Relaxed structures from a DFT study of an N vacancy near the interface of Si3N4 on Si(001)

They can include metastable forms and reference structures, such as a clean host or a free molecule. Learned potentials proposed many of the starting structures, and made any amorphous part.

A periodic cell (H18N71Si163, charge +1), relaxed in r2SCAN:
252
Lattice="11.5491 0 0 0 11.5491 0 0.5542 0.4135 28.1478" pbc="T T T"
N 6.741 3.623 0.025
Si 6.576 8.983 0.025
N 6.501 10.681 0.039
N 11.375 4.925 0.187
N 4.177 0.246 0.544
H 0.206 5.795 0.547
N 2.016 3.171 0.676
Si 9.736 0.446 0.807
Si 9.865 4.543 1.049
Si 9.725 8.473 0.961
Si 2.526 0.081 1.125
Si 3.367 4.26 1.153
Si 2.908 7.976 1.344
Si 5.723 3.839 1.429
Si 5.666 11.458 1.404
Si 5.272 7.913 1.566
Si 1.99 2.106 2.128
Si 9.877 2.384 2.248
Si 9.822 6.428 2.381
Si 2.4 6.017 2.49
Si 9.667 10.215 2.475
Si 6.016 1.912 2.643
Si 5.971 5.929 2.591
Si 2.197 9.835 2.579
Si 5.774 9.753 2.94
Si 3.925 2.132 3.748
Si 0.192 2.25 3.684
Si 0.274 6.126 3.675
Si 8.025 2.173 3.794
Si 7.963 6.14 3.824
Si 0.132 9.957 3.762
Si 7.872 9.921 3.97
Si 4.121 6.018 4.052
Si 3.88 9.896 4.209
Si 0.201 0.327 5.141
Si 7.946 4.137 5.126
Si 0.213 4.173 5.066
Si 0.223 7.997 5.13
Si 4.039 4.015 5.224
Si 7.923 0.32 5.272
Si 3.945 0.359 5.346
Si 7.903 7.976 5.278
Si 4.021 7.918 5.417
Si 2.082 4.103 6.533
Si 6.007 4.089 6.526
Si 9.861 4.126 6.5
Si 5.962 0.32 6.61
Si 9.861 0.259 6.597
Si 2.048 7.941 6.637
Si 9.867 7.934 6.562
Si 2.026 0.293 6.654
Si 5.995 7.966 6.658
Si 9.843 2.224 7.914
Si 2.072 5.997 7.946
Si 5.968 5.997 7.938
Si 9.838 6.01 7.929
Si 2.053 2.229 7.97
Si 5.987 2.228 7.971
Si 9.854 9.849 7.952
Si 2.081 9.867 7.975
Si 5.974 9.902 7.966
Si 4.018 2.214 9.288
Si 7.926 2.214 9.303
Si 0.183 5.987 9.334
Si 4.02 6.011 9.282
Si 7.895 6 9.291
Si 4.031 9.846 9.308
Si 7.903 9.842 9.317
Si 11.71 2.214 9.351
Si 0.193 9.819 9.367
Si 4.027 0.249 10.602
Si 11.731 0.242 10.64
Si 7.913 0.256 10.61
Si 4.009 4.121 10.68
Si 7.893 4.122 10.708
Si 11.732 4.117 10.746
Si 4.023 7.902 10.691
Si 7.873 7.888 10.702
Si 11.744 7.872 10.742
Si 5.963 0.268 11.925
Si 2.117 0.25 11.971
Si 5.926 4.121 12.041
Si 9.812 11.723 11.979
Si 2.125 4.118 12.103
Si 9.807 4.111 12.089
Si 9.797 7.828 12.087
Si 2.131 7.87 12.122
Si 5.93 7.872 12.088
Si 9.814 2.103 13.281
Si 5.893 2.164 13.322
Si 2.082 9.889 13.334
Si 5.983 9.906 13.276
Si 2.153 2.142 13.368
Si 9.8 9.791 13.35
Si 5.892 5.947 13.554
Si 2.15 5.964 13.605
Si 9.804 5.957 13.585
Si 7.862 2.047 14.545
Si 11.733 2.044 14.608
Si 4.054 10.036 14.581
Si 7.867 9.758 14.678
Si 11.712 9.792 14.713
Si 4.035 2.208 14.803
Si 7.817 5.866 14.922
Si 11.765 5.94 14.984
Si 4.037 5.942 15.117
Si 7.855 11.734 15.929
Si 4.127 8.228 15.98
Si 11.646 11.732 16.027
Si 4.016 0.288 16.138
Si 7.876 3.763 16.099
Si 11.718 3.806 16.113
Si 7.768 7.881 16.15
Si 11.841 7.985 16.244
Si 4.004 3.81 16.586
H 9.612 9.787 17.163
Si 9.687 0.674 17.299
Si 9.802 3.152 17.304
Si 9.741 8.295 17.308
Si 2.362 8.658 17.404
Si 6.034 11.7 17.394
Si 1.992 11.77 17.413
Si 5.905 8.528 17.482
Si 6.18 3.222 17.663
Si 1.809 3.292 17.738
N 6.078 10.134 18.193
N 2.111 10.222 18.27
N 6.29 1.547 18.466
N 1.622 1.624 18.495
N 2.772 7.41 18.564
N 5.65 7.371 18.761
N 9.816 3.961 18.915
H 6.4 6.691 18.856
H 11.582 7.154 18.905
H 6.82 10.097 18.904
N 6.665 4.316 18.986
N 1.338 4.484 18.964
Si 4.181 6.806 19.428
Si 9.93 11.125 19.414
N 4.026 5.07 19.467
Si 1.353 7.297 19.547
N 11.131 9.856 19.458
Si 9.826 8.673 19.62
Si 8.236 4.028 19.712
Si 11.342 4.208 19.795
Si 1.245 10.108 19.797
Si 0.787 1.343 20.062
N 8.752 10.036 20.134
Si 6.418 1.666 20.223
Si 5.381 4.282 20.22
N 10.674 0.838 20.253
Si 2.476 4.846 20.281
H 10.051 1.62 20.426
N 1.626 8.694 20.582
N 7.833 2.574 20.652
N 5.099 2.68 20.707
N 0.534 2.892 20.713
N 1.739 6.284 20.818
H 4.026 10.184 20.832
N 1.596 11.502 20.796
N 9.291 7.707 20.991
H 6.097 8.624 21.038
N 8.395 4.993 21.138
N 4.154 7.126 21.214
N 10.96 5.035 21.301
N 5.989 0.541 21.513
Si 2.568 7.657 21.54
Si 8.332 9.152 21.585
N 5.772 5.058 21.722
H 6.51 5.75 21.677
Si 9.596 6.101 21.705
N 6.608 9.18 21.724
N 3.076 4.332 21.849
N 4.001 10.334 21.843
Si 8.319 3.528 22.038
Si 11.273 3.473 22.094
Si 4.881 1.776 22.156
Si 2.664 11.402 22.186
Si 4.266 5.656 22.257
Si 5.699 10.543 22.266
N 3.173 1.508 22.4
N 9.82 2.732 22.413
H 11.608 8.679 22.485
H 10.898 11.548 22.649
Si 2.5 3.052 22.863
N 11.296 7.913 23.071
N 2.403 7.879 23.152
N 8.913 9.455 23.233
N 0.827 3.067 23.297
N 9.288 6.358 23.444
N 2.054 10.645 23.692
N 10.817 11.431 23.661
N 8.241 0.918 23.834
N 5.471 2.072 23.804
N 8.041 3.739 23.769
Si 9.794 8.021 23.831
Si 9.171 2.365 23.939
N 4.172 5.855 23.974
Si 1.06 7.32 23.972
N 6.039 10.829 23.982
Si 9.176 11.009 24.116
H 4.475 7.859 24.239
N 1.237 5.678 24.268
Si 2.669 9.112 24.282
Si 6.604 0.892 24.399
N 3.072 3.452 24.42
Si 8.444 5.25 24.534
N 4.324 8.783 24.633
Si 0.706 11.32 24.568
Si 2.759 5.103 24.828
H 0.498 5.261 24.821
Si 0.522 2.634 24.915
N 7.063 6.192 24.941
N 10.357 2.46 25.122
Si 4.514 2.818 25.077
Si 5.479 5.6 25.059
N 1.397 1.226 25.19
Si 5.562 9.746 25.244
N 1.405 8.357 25.337
N 10.078 8.329 25.556
N 8.811 10.8 25.806
N 5.191 4.144 25.917
N 11.814 10.647 26.043
N 6.637 1.038 26.142
N 9.234 4.809 26.061
Si 11.644 8.96 26.24
N 4.007 1.64 26.252
N 6.987 8.831 26.26
Si 8.818 9.198 26.335
Si 2.473 1.064 26.43
N 0.588 3.602 26.35
Si 10.375 3.569 26.412
Si 6.771 7.069 26.434
N 5.157 6.605 26.515
N 4.743 10.565 26.477
N 2.743 5.214 26.56
Si 5.179 0.578 27.014
Si 8.048 11.924 26.974
Si 4.37 5.22 27.137
H 4.22 9.959 27.098
Si 1.577 4.391 27.541
Si 8.582 5.077 27.692
N 7.819 6.597 27.664
Si 11.942 11.02 27.734
H 10.097 3.227 27.795
N 2.063 11.76 27.812
N 9.095 1.268 27.858
H 7.489 3.048 28.013
N 11.598 9.232 27.993
H 8.391 7.326 28.073
H 3.046 8.419 28.058
N 8.849 9.045 28.055

A periodic cell (H18N71Si163, charge +1), relaxed in r2SCAN:
252
Lattice="11.5491 0 0 0 11.5491 0 0.5542 0.4135 28.1478" pbc="T T T"
Si 6.593 8.953 0.029
N 6.695 3.598 0.085
N 6.607 10.638 0.113
N 11.428 4.822 0.236
H 0.144 5.798 0.307
N 4.235 0.235 0.555
Si 9.757 0.42 0.746
Si 9.732 8.433 0.945
Si 9.864 4.495 1.015
Si 2.587 0.069 1.129
Si 3.4 4.111 1.306
Si 1.867 2.296 1.445
Si 2.954 7.972 1.372
Si 5.707 11.419 1.388
Si 5.753 3.871 1.526
Si 5.315 7.906 1.601
Si 9.937 2.343 2.195
Si 9.857 6.39 2.359
Si 9.689 10.2 2.448
Si 2.429 5.979 2.482
Si 6.159 1.885 2.64
Si 6.046 5.943 2.643
Si 2.251 9.85 2.626
Si 5.826 9.748 2.967
Si 0.372 2.3 3.489
Si 0.313 6.126 3.654
Si 0.161 9.951 3.743
Si 8.165 2.154 3.811
Si 8.036 6.143 3.846
Si 4.165 6.003 4.05
Si 7.93 9.9 3.977
Si 4.454 2.051 4.201
Si 3.943 9.848 4.239
Si 0.298 0.374 5.035
Si 0.278 4.154 4.996
Si 8.018 4.127 5.123
Si 0.261 7.995 5.117
Si 8.017 0.299 5.276
Si 4.088 4.056 5.315
Si 7.964 7.97 5.301
Si 4.066 7.877 5.447
Si 4.029 0.224 5.508
Si 2.092 4.085 6.547
Si 9.943 4.106 6.48
Si 9.975 0.272 6.562
Si 6.115 4.082 6.572
Si 2.076 7.926 6.636
Si 9.927 7.931 6.571
Si 2.034 0.284 6.673
Si 6.106 0.291 6.684
Si 6.051 7.943 6.67
Si 9.894 2.217 7.906
Si 9.893 5.996 7.918
Si 9.923 9.859 7.938
Si 2.081 2.218 7.985
Si 6.033 2.219 8.002
Si 2.098 5.988 7.952
Si 6.017 5.997 7.97
Si 2.105 9.849 7.981
Si 6.034 9.861 8.004
Si 4.048 2.206 9.297
Si 7.985 2.205 9.315
Si 0.216 5.977 9.345
Si 4.049 5.999 9.284
Si 7.958 5.984 9.297
Si 4.061 9.839 9.308
Si 7.977 9.836 9.324
Si 0.192 2.206 9.366
Si 0.231 9.808 9.384
Si 4.05 0.239 10.605
Si 7.944 0.248 10.617
Si 11.756 0.233 10.65
Si 4.032 4.115 10.685
Si 7.926 4.116 10.717
Si 4.047 7.895 10.69
Si 7.916 7.879 10.707
Si 11.757 4.11 10.757
Si 0.219 7.861 10.753
Si 5.986 0.262 11.923
Si 2.14 0.244 11.976
Si 5.949 4.117 12.041
Si 9.837 11.714 11.989
Si 2.147 4.112 12.109
Si 9.833 4.106 12.101
Si 9.827 7.818 12.102
Si 2.155 7.862 12.127
Si 5.957 7.867 12.081
Si 9.824 2.096 13.285
Si 5.9 2.159 13.318
Si 2.094 9.882 13.335
Si 5.996 9.9 13.272
Si 2.165 2.136 13.369
Si 9.809 9.785 13.359
Si 5.904 5.946 13.551
Si 2.164 5.959 13.61
Si 9.817 5.95 13.597
Si 7.864 2.039 14.538
Si 11.743 2.042 14.607
Si 4.064 10.031 14.578
Si 7.871 9.751 14.681
Si 11.722 9.79 14.715
Si 4.041 2.207 14.803
Si 7.821 5.86 14.923
Si 11.777 5.939 14.99
Si 4.046 5.941 15.119
Si 7.845 11.731 15.926
Si 4.124 8.228 15.982
Si 11.64 11.734 16.023
Si 4.01 0.285 16.132
Si 7.854 3.754 16.09
Si 11.71 3.805 16.109
Si 7.764 7.875 16.151
Si 11.841 7.987 16.247
Si 3.989 3.811 16.584
H 9.609 9.786 17.135
Si 9.677 0.677 17.289
Si 9.783 3.156 17.288
Si 9.737 8.297 17.304
Si 2.356 8.67 17.406
Si 6.02 11.697 17.392
Si 1.983 11.78 17.41
Si 5.899 8.524 17.486
Si 6.151 3.216 17.656
Si 1.79 3.301 17.744
N 6.073 10.131 18.187
N 2.094 10.235 18.264
N 6.255 1.544 18.46
N 1.608 1.63 18.489
N 2.762 7.416 18.554
N 5.637 7.369 18.761
N 9.781 3.984 18.882
H 6.384 6.687 18.862
H 11.57 7.16 18.888
H 6.805 10.099 18.908
N 6.622 4.324 18.962
N 1.315 4.506 18.953
Si 4.164 6.808 19.427
N 11.106 9.863 19.446
Si 9.902 11.129 19.406
N 3.995 5.075 19.455
Si 1.337 7.307 19.537
Si 9.798 8.683 19.615
Si 8.199 4.043 19.678
Si 11.306 4.233 19.77
Si 1.219 10.124 19.793
Si 0.752 1.348 20.055
N 8.72 10.046 20.118
N 10.639 0.844 20.237
Si 6.379 1.665 20.225
Si 5.345 4.281 20.212
Si 2.447 4.864 20.28
H 10.015 1.627 20.402
N 7.79 2.593 20.617
N 1.612 8.707 20.553
N 5.067 2.682 20.711
N 0.469 2.904 20.664
N 1.717 6.306 20.817
N 1.559 11.51 20.803
H 3.973 10.21 20.857
N 9.256 7.723 20.978
H 6.078 8.635 21.027
N 8.35 5.021 21.093
N 4.135 7.129 21.211
N 10.914 5.045 21.282
N 5.95 0.539 21.515
Si 2.556 7.689 21.529
Si 8.305 9.173 21.583
N 5.742 5.062 21.709
H 6.463 5.771 21.655
Si 9.55 6.116 21.691
N 6.581 9.191 21.718
N 3.042 4.333 21.837
N 3.954 10.347 21.87
Si 11.203 3.461 22.05
Si 8.245 3.566 22
Si 4.843 1.774 22.168
Si 2.619 11.424 22.219
Si 4.238 5.655 22.26
Si 5.661 10.539 22.282
N 3.132 1.526 22.372
N 9.734 2.76 22.386
H 11.537 8.675 22.45
H 10.95 11.528 22.735
Si 2.447 3.05 22.845
N 11.252 7.899 23.036
N 2.374 7.989 23.121
N 0.76 2.988 23.223
N 8.908 9.478 23.221
N 9.197 6.373 23.429
N 7.927 3.76 23.715
N 10.825 11.461 23.746
N 8.168 0.893 23.815
N 5.396 2.025 23.834
Si 9.761 8.025 23.819
N 2.043 10.748 23.772
Si 9.044 2.366 23.89
Si 1.05 7.351 23.918
N 4.141 5.864 23.978
N 6.001 10.789 23.999
N 1.261 5.706 24.097
Si 9.169 11.026 24.132
H 4.397 7.862 24.29
Si 2.624 9.171 24.305
Si 6.545 0.853 24.423
N 3.012 3.454 24.393
Si 8.3 5.276 24.499
H 0.504 5.223 24.576
N 4.261 8.782 24.703
Si 0.72 11.434 24.704
Si 11.9 2.66 24.837
Si 2.717 5.113 24.768
N 6.939 6.219 24.955
N 10.193 2.432 25.083
Si 4.401 2.757 25.102
Si 5.386 5.57 25.123
N 1.367 8.35 25.314
Si 5.525 9.729 25.284
N 1.23 1.367 25.441
N 10.056 8.32 25.541
N 8.773 10.783 25.814
N 11.866 3.98 25.93
N 5.096 4.09 25.936
N 9.026 4.817 26.038
N 11.812 10.63 26.098
N 6.579 0.994 26.171
Si 11.624 8.951 26.233
N 3.87 1.634 26.296
Si 10.218 3.642 26.267
N 6.955 8.795 26.296
Si 8.795 9.174 26.325
N 2.649 5.215 26.51
Si 6.678 7.034 26.494
N 5.081 6.5 26.638
N 4.776 10.534 26.554
Si 2.229 1.501 26.831
Si 5.052 0.603 26.977
H 3.983 10.055 26.96
Si 8.023 11.913 26.987
Si 1.34 4.354 27.232
Si 4.235 5.083 27.184
H 10.167 3.25 27.673
Si 8.502 5.062 27.702
N 7.737 6.576 27.726
N 9.088 1.282 27.843
Si 12.022 10.957 27.778
N 1.774 2.818 27.92
N 2.111 11.642 27.883
H 8.373 7.307 28.035
N 8.861 8.977 28.041
N 11.619 9.162 28.003
H 7.445 3.025 28.068
H 3.084 8.418 28.093

A periodic cell (H18N71Si163, charge +1), relaxed in r2SCAN:
252
Lattice="11.5491 0 0 0 11.5491 0 0.5542 0.4135 28.1478" pbc="T T T"
H 7.244 2.571 0.005
Si 6.574 8.975 0.027
N 6.948 3.553 0.054
N 6.552 10.664 0.117
N 0.179 4.602 0.46
N 4.127 0.218 0.562
H 0.365 5.591 0.64
Si 9.71 0.412 0.798
Si 5.554 3.91 1.02
Si 9.735 8.454 0.955
Si 9.921 4.403 1.082
Si 2.517 11.529 1.216
Si 1.662 3.541 1.267
Si 2.818 7.796 1.314
Si 5.625 11.446 1.399
Si 5.204 7.892 1.526
Si 9.85 2.268 2.294
Si 9.812 6.352 2.347
Si 2.242 5.756 2.403
Si 5.855 5.846 2.444
Si 5.844 2.013 2.473
Si 9.623 10.171 2.489
Si 2.147 9.676 2.593
Si 2.045 1.798 2.71
Si 5.707 9.719 2.926
Si 7.879 2.179 3.708
Si 0.206 6.049 3.711
Si 7.869 6.038 3.716
Si 0.078 9.881 3.784
Si 11.603 2.094 3.898
Si 4.027 5.826 3.931
Si 7.806 9.852 3.95
Si 4.009 2.019 3.971
Si 3.831 9.772 4.218
Si 0.145 4.108 5.13
Si 7.887 4.091 5.104
Si 7.814 0.28 5.212
Si 0.154 7.925 5.153
Si 7.832 7.875 5.211
Si 11.636 0.177 5.266
Si 4.009 3.956 5.303
Si 3.947 7.751 5.34
Si 3.936 0.193 5.436
Si 9.781 4.071 6.52
Si 9.778 7.854 6.545
Si 9.719 0.181 6.623
Si 2.031 4.045 6.572
Si 5.987 4.04 6.559
Si 2.008 7.858 6.622
Si 5.927 7.852 6.604
Si 1.977 0.215 6.695
Si 5.938 0.214 6.661
Si 9.775 2.161 7.922
Si 9.777 5.957 7.942
Si 2.013 2.164 7.992
Si 5.95 2.158 7.98
Si 2.028 5.944 7.967
Si 5.938 5.941 7.96
Si 2.044 9.779 7.98
Si 5.935 9.78 7.961
Si 9.751 9.764 7.955
Si 3.984 2.164 9.299
Si 7.879 2.159 9.324
Si 11.657 2.162 9.35
Si 11.682 5.942 9.338
Si 3.983 5.963 9.291
Si 7.854 5.955 9.318
Si 7.84 9.749 9.345
Si 3.994 9.778 9.309
Si 11.68 9.757 9.343
Si 4 0.191 10.596
Si 7.872 0.192 10.609
Si 11.693 0.183 10.624
Si 3.979 4.077 10.686
Si 7.857 4.074 10.722
Si 11.694 4.071 10.744
Si 7.837 7.827 10.743
Si 11.7 7.83 10.743
Si 3.992 7.852 10.704
Si 5.932 0.228 11.927
Si 2.085 0.208 11.955
Si 9.782 11.678 11.97
Si 2.092 4.086 12.099
Si 5.895 4.091 12.05
Si 9.778 4.078 12.095
Si 2.095 7.838 12.12
Si 5.893 7.832 12.11
Si 9.771 7.793 12.105
Si 5.872 2.131 13.318
Si 9.797 2.065 13.271
Si 2.06 9.861 13.332
Si 5.963 9.875 13.282
Si 2.134 2.106 13.352
Si 9.785 9.764 13.357
Si 2.126 5.938 13.602
Si 5.867 5.916 13.567
Si 9.789 5.927 13.594
Si 7.846 2.023 14.532
Si 11.721 2.024 14.598
Si 4.034 10.023 14.576
Si 7.853 9.743 14.679
Si 11.698 9.78 14.719
Si 4.016 2.194 14.792
Si 7.801 5.851 14.923
Si 11.752 5.929 14.989
Si 4.014 5.929 15.119
Si 7.85 11.722 15.926
Si 4.12 8.222 15.978
Si 11.642 11.725 16.026
Si 4.012 0.282 16.128
Si 7.876 3.746 16.078
Si 11.726 3.794 16.099
Si 7.771 7.871 16.15
Si 11.841 7.979 16.252
Si 4.002 3.808 16.572
H 9.614 9.79 17.142
Si 9.684 0.679 17.29
Si 9.809 3.154 17.281
Si 9.743 8.3 17.311
Si 2.365 8.678 17.407
Si 6.031 11.703 17.389
Si 1.996 11.786 17.403
Si 5.911 8.534 17.469
Si 6.184 3.221 17.642
Si 1.825 3.313 17.733
N 6.075 10.136 18.186
N 2.12 10.246 18.268
N 1.641 1.642 18.482
N 6.291 1.553 18.454
N 2.784 7.437 18.566
N 5.671 7.38 18.748
H 6.398 6.671 18.803
N 9.83 3.996 18.874
N 6.673 4.336 18.946
N 1.365 4.53 18.946
H 11.596 7.179 18.923
H 6.811 10.1 18.902
N 4.043 5.101 19.447
Si 4.199 6.835 19.416
Si 9.941 11.155 19.407
N 11.146 9.889 19.451
Si 1.37 7.331 19.559
Si 9.839 8.711 19.616
Si 8.251 4.064 19.667
Si 11.358 4.249 19.755
Si 1.259 10.147 19.802
Si 0.803 1.368 20.049
N 8.764 10.074 20.13
N 10.689 0.871 20.229
Si 6.439 1.685 20.211
Si 5.399 4.304 20.19
Si 2.499 4.892 20.276
H 10.068 1.657 20.392
N 7.851 2.614 20.612
N 1.647 8.732 20.572
N 5.13 2.707 20.7
N 0.536 2.927 20.66
N 1.773 6.33 20.835
N 1.611 11.538 20.814
H 4.021 10.243 20.872
N 9.323 7.756 20.993
H 6.149 8.656 21.041
N 8.42 5.042 21.086
N 4.188 7.173 21.199
N 10.979 5.069 21.268
N 6.016 0.56 21.502
Si 2.609 7.723 21.539
H 6.556 5.791 21.603
Si 8.369 9.208 21.599
N 5.819 5.101 21.67
Si 9.62 6.144 21.677
N 6.643 9.21 21.741
N 3.13 4.382 21.833
N 4.011 10.394 21.883
Si 11.279 3.493 22.039
Si 8.327 3.582 21.989
Si 4.913 1.797 22.15
Si 4.33 5.707 22.227
Si 2.678 11.475 22.226
Si 5.724 10.569 22.282
N 3.198 1.577 22.376
N 9.818 2.774 22.378
H 11.63 8.71 22.457
Si 2.544 3.115 22.848
H 11.036 11.559 22.771
N 11.344 7.952 23.067
N 2.45 8.069 23.128
N 0.855 3.073 23.222
N 8.988 9.524 23.235
N 9.313 6.405 23.417
N 8.027 3.796 23.711
N 8.249 0.935 23.849
N 5.481 2.043 23.807
Si 9.845 8.071 23.826
N 2.122 10.829 23.804
N 10.908 11.516 23.782
Si 9.137 2.4 23.892
N 4.287 5.929 23.946
Si 1.146 7.425 23.949
N 6.074 10.82 23.997
N 1.431 5.79 24.136
H 4.472 7.914 24.232
Si 9.249 11.068 24.164
Si 2.704 9.246 24.318
Si 6.614 0.878 24.429
N 3.119 3.523 24.4
H 0.653 5.252 24.492
Si 8.43 5.311 24.474
N 4.336 8.809 24.694
Si 0.807 11.521 24.746
Si 12.011 2.741 24.827
Si 2.903 5.2 24.77
N 7.088 6.274 24.921
N 10.312 2.491 25.065
Si 4.512 2.781 25.073
Si 5.54 5.614 25.071
N 1.441 8.434 25.34
Si 5.593 9.756 25.276
N 1.314 1.47 25.502
N 10.12 8.378 25.558
N 5.287 4.104 25.846
N 8.833 10.833 25.847
N 11.954 4.098 25.912
N 9.168 4.866 26.012
N 11.877 10.712 26.126
N 6.601 1.004 26.177
Si 11.682 9.031 26.249
N 3.961 1.672 26.272
Si 10.324 3.673 26.261
N 7.02 8.833 26.282
Si 8.848 9.223 26.349
N 2.899 5.304 26.535
Si 6.824 7.07 26.462
N 4.797 10.542 26.534
N 5.247 6.509 26.604
Si 2.354 1.621 26.882
Si 5.07 0.601 26.993
H 4.075 10.002 26.991
Si 8.021 11.938 27.016
Si 1.531 4.458 27.082
Si 4.571 5.029 27.202
H 10.309 3.188 27.638
Si 8.662 5.092 27.665
N 7.87 6.586 27.703
Si 11.999 11.053 27.805
N 9.056 1.322 27.891
N 2.112 3.065 27.874
H 2.955 8.335 28.037
N 11.618 9.24 28.017
N 2.049 11.82 27.953
H 8.429 7.33 28.11
N 8.858 9.025 28.066
